Relaxed surfaces of ZnGeGa2N4 (I-42m)

Miller indices refer to the conventional cell with roughly a = 4.5 Å, c = 9.0 Å. A slab's termination, or an adsorbate's site, needn't be the most stable one. Unless it was free, the lattice is the bulk crystal's, which may come from another functional.

A (110) slab (8 Ga, 4 Ge, 16 N and 4 Zn atoms), relaxed in r2SCAN with the first 16 atoms held:
32
Lattice="5.4673 0 0 -1.724 5.1884 0 0 0 25.2385" pbc="T T F"
N 2.772 1.944 10.169
Ga 2.734 0 10.271
Ga -0.862 2.594 10.271
N -0.823 4.539 10.374
Ge 0 0 11.871
N -0.025 1.864 11.871
Zn 1.872 2.594 11.871
N 1.967 4.624 11.871
N -0.823 4.539 13.368
Ga 2.734 0 13.47
Ga -0.862 2.594 13.47
N 2.772 1.944 13.573
Zn 0 0 15.07
N 0.095 2.03 15.07
Ge 1.872 2.594 15.07
N 1.847 4.458 15.07
N -0.814 4.532 6.865
N 2.784 1.936 7.17
Ga 2.527 0.084 7.259
Ga 4.46 2.763 7.259
Ge 1.869 2.596 8.646
Zn -1.722 5.187 8.581
N 0.103 2.008 8.657
N 1.87 4.458 8.657
N 2.781 1.938 16.569
Ga 2.734 0.01 16.709
Ga 4.596 2.59 16.709
N -0.792 4.516 16.813
Ge 5.282 0.134 18.034
Zn 1.712 2.709 18.12
N 0.002 1.872 18.28
N 1.968 4.596 18.28

A (102) slab (14 Ga, 7 Ge, 28 N and 7 Zn atoms), relaxed in r2SCAN:
56
Lattice="4.5239 0 0 0 12.6687 0 0 0 23.5441" pbc="T T F"
N 1.072 3.123 6.919
N 1.275 6.282 6.894
Zn 2.052 1.511 7.134
N 1.23 9.331 7.07
N 1.102 12.497 7.057
Ga 2.057 4.618 7.203
Ge 2.091 7.78 7.28
Ga 2.091 10.979 7.278
Ga 0.03 3.028 8.511
N 3.51 10.997 8.544
Ge 0.032 12.564 8.54
N 3.482 1.403 8.609
N 3.364 4.578 8.648
Zn 0.019 6.178 8.561
N 3.385 7.83 8.581
Ga 0.006 9.378 8.603
N 1.221 3.057 10.134
N 1.073 12.565 10.132
Ga 2.288 1.432 10.166
Ge 2.295 4.57 10.201
N 1.234 6.119 10.234
Ga 2.288 7.741 10.242
N 1.096 9.283 10.235
Zn 2.281 10.951 10.205
N 3.347 4.611 11.737
N 3.508 7.774 11.736
N 3.347 1.341 11.807
Zn 0.038 2.976 11.772
Ga 0.036 6.12 11.78
Ge 0.038 9.31 11.772
N 3.508 10.846 11.808
Ga 0.036 12.501 11.764
Ge 2.295 1.382 13.343
Zn 2.281 7.67 13.339
N 1.096 9.337 13.309
Ga 2.288 10.88 13.302
N 1.234 12.502 13.31
N 1.221 2.895 13.41
Ga 2.288 4.52 13.378
N 1.073 6.056 13.412
N 3.364 1.374 14.896
N 3.482 4.549 14.935
Ga 0.006 9.243 14.941
Ga 0.03 2.924 15.033
Ge 0.032 6.057 15.004
N 3.51 7.624 15
N 3.385 10.79 14.963
Zn 0.019 12.443 14.983
Ga 2.057 1.334 16.341
Ga 2.091 7.642 16.266
Ge 2.091 10.841 16.264
Zn 2.052 4.441 16.41
N 1.102 6.124 16.487
N 1.23 9.29 16.474
N 1.072 2.829 16.625
N 1.275 12.339 16.65

A (112) slab (16 Ga, 8 Ge, 32 N and 8 Zn atoms), relaxed in r2SCAN with the first 24 atoms held:
64
Lattice="5.4673 0 0 0 12.7955 0 0 0 24.3167" pbc="T T F"
Ge 3.596 0 10.294
Ga 0.862 1.599 10.294
Zn 3.596 3.199 10.294
Ga 0.862 4.798 10.294
Ge 3.596 6.398 10.294
Ga 0.862 7.997 10.294
Zn 3.596 9.597 10.294
Ga 0.862 11.196 10.294
N 3.62 0 12.158
N 0.823 1.702 12.239
N 0.823 4.696 12.239
N 3.62 6.398 12.158
N 0.823 8.1 12.239
N 0.823 11.094 12.239
N 3.501 3.199 12.324
N 3.501 9.597 12.324
Zn 1.724 0 12.889
Ga 4.458 1.599 12.889
Ge 1.724 3.199 12.889
Ga 4.458 4.798 12.889
Zn 1.724 6.398 12.889
Ga 4.458 7.997 12.889
Ge 1.724 9.597 12.889
Ga 4.458 11.196 12.889
Zn 0.04 0 7.136
N 1.932 0 7.097
N 4.615 1.676 7.23
N 1.802 3.157 7.173
N 4.639 4.679 7.158
N 4.639 8.117 7.158
N 1.802 9.638 7.173
N 4.615 11.12 7.23
Ga 2.773 1.567 7.638
Ga 2.773 11.229 7.638
Ge 0.066 3.175 7.693
Zn 5.138 6.398 7.669
Ge 0.066 9.621 7.693
Ga 2.931 4.431 7.789
Ga 2.931 8.364 7.789
N 0.034 3.207 9.638
N 0.034 9.589 9.638
N 2.696 1.509 9.704
N 2.681 4.924 9.66
N 2.681 7.872 9.66
N 2.696 11.286 9.704
N 5.375 6.398 9.774
N 5.374 0 9.869
N 4.373 4.817 14.775
N 4.373 7.978 14.775
N 4.432 1.489 14.899
N 1.771 3.261 14.923
N 1.771 9.535 14.923
N 4.432 11.306 14.899
N 1.358 6.398 15.035
N 1.599 0 15.096
Ga 2.592 1.585 15.221
Zn 5.307 3.196 15.213
Zn 5.307 9.6 15.213
Ga 2.592 11.211 15.221
Ga 2.616 5.015 15.604
Ge 5.012 6.398 15.552
Ga 2.616 7.781 15.604
Ge 5.24 0 15.933
N 3.538 6.398 16.757

A (112) slab (16 Ga, 8 Ge, 32 N and 8 Zn atoms), relaxed in r2SCAN with the first 24 atoms held:
64
Lattice="5.4673 0 0 0 12.7955 0 0 0 24.3167" pbc="T T F"
Ge 3.596 0 10.294
Ga 0.862 1.599 10.294
Zn 3.596 3.199 10.294
Ga 0.862 4.798 10.294
Ge 3.596 6.398 10.294
Ga 0.862 7.997 10.294
Zn 3.596 9.597 10.294
Ga 0.862 11.196 10.294
N 3.62 0 12.158
N 0.823 1.702 12.239
N 0.823 4.696 12.239
N 3.62 6.398 12.158
N 0.823 8.1 12.239
N 0.823 11.094 12.239
N 3.501 3.199 12.324
N 3.501 9.597 12.324
Zn 1.724 0 12.889
Ga 4.458 1.599 12.889
Ge 1.724 3.199 12.889
Ga 4.458 4.798 12.889
Zn 1.724 6.398 12.889
Ga 4.458 7.997 12.889
Ge 1.724 9.597 12.889
Ga 4.458 11.196 12.889
N 1.913 0 7.137
Zn 0.018 0 7.219
N 4.599 1.685 7.236
N 1.79 3.164 7.172
N 4.631 4.681 7.16
N 4.631 8.114 7.16
N 1.79 9.631 7.172
N 4.599 11.111 7.236
Ga 2.761 1.574 7.628
Ga 2.761 11.221 7.628
Ge 0.057 3.177 7.696
Zn 5.137 6.398 7.671
Ge 0.057 9.619 7.696
Ga 2.923 4.434 7.787
Ga 2.923 8.361 7.787
N 0.033 3.207 9.642
N 0.033 9.588 9.642
N 2.696 1.511 9.706
N 2.68 4.924 9.661
N 2.68 7.872 9.661
N 2.696 11.285 9.706
N 5.375 6.398 9.775
N 5.375 0 9.861
N 4.372 4.818 14.776
N 4.372 7.978 14.776
N 4.432 1.489 14.899
N 1.771 3.261 14.923
N 1.771 9.535 14.923
N 4.432 11.307 14.899
N 1.358 6.398 15.036
N 1.599 0 15.094
Ga 2.592 1.585 15.221
Zn 5.306 3.195 15.212
Zn 5.306 9.6 15.212
Ga 2.592 11.211 15.221
Ga 2.616 5.015 15.605
Ge 5.012 6.398 15.555
Ga 2.616 7.781 15.605
Ge 5.241 0 15.933
N 3.537 6.398 16.759

A (103) slab (20 Ga, 10 Ge, 40 N and 10 Zn atoms), relaxed in r2SCAN with the first 30 atoms held:
80
Lattice="8.4156 0 0 2.4319 8.7148 0 0 0 26.3124" pbc="T T F"
N 7.767 3.779 10.953
N 8.983 8.136 10.953
Ga 8.88 2.219 11.3
Ga 10.096 6.576 11.3
N 2.302 2.805 11.568
N 3.518 7.162 11.568
Ge 3.456 1.384 11.919
Ge 4.672 5.741 11.919
N 5.179 2.002 12.27
N 6.395 6.36 12.27
Ga 6.448 0.549 12.538
Ga 7.664 4.907 12.538
N 8.208 1.307 12.885
N 9.424 5.665 12.885
Zn 2.24 4.072 13.156
Zn 3.456 8.429 13.156
N 2.903 0.439 13.428
N 4.119 4.797 13.428
Ga 5.232 3.237 13.775
Ga 6.448 7.594 13.775
N 7.07 3.823 14.043
N 8.286 8.18 14.043
Ge 8.224 2.402 14.393
Ge 9.44 6.759 14.393
N 1.531 3.02 14.744
N 2.747 7.377 14.744
Ga 2.8 1.567 15.012
Ga 4.016 5.924 15.012
N 4.56 2.325 15.359
N 5.776 6.683 15.359
Ge 4.617 8.55 7.27
N 6.412 8.703 7.354
N 4.603 3.873 7.719
Ga 6.341 3.061 7.887
N 8.162 3.558 7.883
Ga 7.668 7.437 7.864
N 9.445 7.943 7.935
Zn 0.984 2.077 8.052
N 3.52 3.054 8.417
Zn 2.274 6.556 8.359
N 4.16 7.108 8.426
Ga 4.15 1.291 8.807
Ga 5.165 5.474 8.784
N 7.056 6.055 9.022
N 5.978 1.717 9.169
Ge 7.132 0.327 9.402
Ge 8.289 4.663 9.362
N 1.603 5.304 9.75
N 0.453 0.983 9.752
Ga 2.935 3.895 10.052
Ga 4.132 8.243 10.09
N 3.444 0.306 10.39
N 4.655 4.664 10.475
Zn 5.889 3.06 10.724
Zn 7.093 7.392 10.678
Zn 5.805 0.715 15.63
Zn 6.988 5.086 15.594
N 8.87 5.833 15.836
N 7.699 1.455 15.918
Ga 1.534 4.297 16.236
Ga 2.826 8.606 16.233
N 3.373 4.85 16.55
N 2.219 0.481 16.582
Ge 4.479 3.392 16.911
Ge 5.832 7.741 16.945
N 6.205 3.971 17.151
N 7.6 8.279 17.281
Ga 7.538 2.652 17.487
Ga 8.91 6.777 17.535
N 9.031 3.803 17.862
N 2.204 7.648 17.904
Zn 3.589 6.232 17.991
Zn 2.097 1.91 18.225
N 3.953 2.404 18.368
Ga 6.653 5.309 18.413
N 5.41 6.71 18.423
Ga 5.244 1.067 18.454
N 8.558 5.079 18.592
N 6.986 1.478 18.953
Ge 8.459 0.433 19.052
